Relaxed structures from a DFT study of the aqueous cleavage of the Si-N bond of Si(NH2)3-NHSi(NH2)3 (a cluster model of silicon nitride) by F⁻; 3 further explicit waters

They can include metastable forms and fragments. Learned potentials proposed many of the starting structures.

The reactants' complex (1 F, 19 H, 7 N, 3 O and 2 Si atoms, charge -1, singlet), relaxed in B3LYP-D4 in a continuum of water:
32
pbc="F F F"
N 2.611 1.587 -0.427
Si 1.177 1.466 0.517
N 0.277 2.883 0.055
N 1.762 1.316 2.133
N 0.078 0.159 0.279
Si 0.109 -1.494 0.766
N -1.382 -1.759 1.628
N 1.621 -1.732 1.542
N 0.011 -2.656 -0.519
F -2.166 0.528 -1.844
O -0.646 -1.295 -2.968
O -3.483 -1.075 -0.229
O -0.714 2.576 -2.603
H 2.528 1.789 -1.422
H 3.361 0.917 -0.27
H -0.637 3.002 0.493
H 0.781 3.768 0.122
H 2.509 1.936 2.44
H 1.093 1.178 2.887
H -0.696 0.374 -0.361
H -1.587 -1.101 2.381
H -1.563 -2.706 1.966
H 2.021 -0.961 2.077
H 1.843 -2.636 1.953
H -0.775 -3.305 -0.522
H 0.865 -3.15 -0.774
H -1.238 -0.588 -2.601
H -0.369 -1.785 -2.157
H -2.789 -1.344 0.421
H -3.009 -0.457 -0.846
H -0.288 2.759 -1.729
H -1.303 1.807 -2.385

The products' complex (1 F, 19 H, 7 N, 3 O and 2 Si atoms, charge -1, singlet), relaxed in B3LYP-D4 in a continuum of water:
32
pbc="F F F"
N 1.956 -0.059 -0.039
Si 1.479 -0.793 1.453
N 1.52 0.521 2.562
N 2.41 -2.022 2.216
N 0.006 -1.6 1.033
Si -1.676 1.778 -0.038
N -0.13 2.132 -0.692
N -2.016 1.876 1.635
N -2.079 0.221 -0.552
F -2.596 2.997 -0.633
O -0.143 1.312 -3.488
O 0.304 -2.88 -1.564
O -1.036 -1.1 -2.972
H 2.811 0.495 -0.049
H 1.903 -0.62 -0.887
H 1.131 1.42 2.287
H 1.356 0.351 3.552
H 2.432 -2.959 1.818
H 3.311 -1.79 2.628
H -0.409 -2.204 1.74
H 0.624 1.47 -0.452
H 0.209 3.09 -0.607
H -2.065 2.787 2.087
H -1.59 1.194 2.261
H -2.904 -0.246 -0.186
H -1.757 -0.196 -1.442
H -0.501 0.374 -3.345
H -0.135 1.688 -2.578
H -0.225 -2.221 -2.122
H 0.239 -2.528 -0.646
H -1.702 -1.455 -3.577
H -0.727 -1.033 0.595

An intermediate (1 F, 19 H, 7 N, 3 O and 2 Si atoms, charge -1, singlet), relaxed in B3LYP-D4 in a continuum of water:
32
pbc="F F F"
N -0.162 1.3 3.018
Si -0.8 0.602 1.574
N -1.634 1.928 0.796
N -1.809 -0.709 2.135
N 0.4 -0.013 0.52
Si 0.22 -0.77 -1.048
N -0.016 0.246 -2.484
N -0.026 -2.526 -1.074
N 2.047 -0.825 -1.315
F -1.576 -0.627 -0.791
O -0.255 -3.117 1.711
O 2.866 1.798 -1.155
O 0.136 2.81 -1.328
H 0.3 0.686 3.686
H 0.364 2.169 2.94
H -2.211 2.506 1.407
H -2.206 1.64 0.001
H -2.405 -1.105 1.407
H -2.392 -0.497 2.945
H -0.739 -2.308 2.005
H -0.929 0.196 -2.931
H 0.71 0.216 -3.199
H -0.948 -2.861 -1.349
H 0.688 -3.084 -1.536
H 2.604 0.822 -1.23
H 2.539 -1.357 -0.594
H 1.351 0.232 0.781
H -0.114 -2.95 0.74
H 2.004 2.261 -1.132
H 2.32 -1.251 -2.204
H -0.392 2.662 -0.506
H 0.063 1.926 -1.792

An intermediate (1 F, 19 H, 7 N, 3 O and 2 Si atoms, charge -1, singlet), relaxed in B3LYP-D4 in a continuum of water:
32
pbc="F F F"
N 1.567 -2.783 0.064
Si 1.096 -1.323 -0.676
N 0.665 -1.752 -2.275
N 2.293 -0.102 -0.492
N -0.382 -0.561 0
Si -0.479 0.382 1.804
N -2.238 0.391 1.658
N 0.418 1.704 1.11
N 0.355 -0.953 2.534
F -0.557 1.206 3.33
O 1.327 1.917 -2.404
O -1.181 1.255 -2.026
O -2.89 2.337 -0.333
H 2.136 -2.807 0.906
H 1.063 -3.654 -0.082
H 1.277 -2.363 -2.813
H 0.223 -1.063 -2.88
H 2.193 0.525 0.309
H 3.27 -0.344 -0.653
H -1.098 -1.295 0.022
H -2.692 -0.386 1.182
H -1.574 0.766 -2.763
H -2.274 1.957 -1.036
H 0.421 2.574 1.635
H 0.342 -1.035 3.547
H 0.419 -1.864 2.093
H 1.773 1.27 -1.814
H 0.347 1.677 -2.303
H -0.737 0.119 -0.729
H 0.364 1.904 0.116
H -2.732 0.562 2.533
H -2.716 1.736 0.435

A reactant or product on its own (13 H, 7 N and 2 Si atoms, singlet), relaxed in B3LYP-D4 in a continuum of water:
22
pbc="F F F"
N 0.665 1.575 -2.107
Si 1.224 0.614 -0.791
N 1.332 -0.965 -1.476
N 2.629 1.459 -0.245
N 0.266 0.432 0.635
Si -1.153 -0.499 0.961
N -1.053 -2.204 1.181
N -2.139 -0.341 -0.444
N -1.681 0.076 2.503
H -0.098 1.233 -2.685
H 0.601 2.585 -1.997
H 1.801 -1.103 -2.368
H 1.472 -1.768 -0.868
H 3.324 1.746 -0.932
H 3.092 1.156 0.61
H 0.599 0.973 1.432
H -0.593 -2.575 2.01
H -0.869 -2.8 0.378
H -3.013 -0.858 -0.514
H -2.219 0.563 -0.904
H -1.711 1.079 2.677
H -2.477 -0.377 2.947
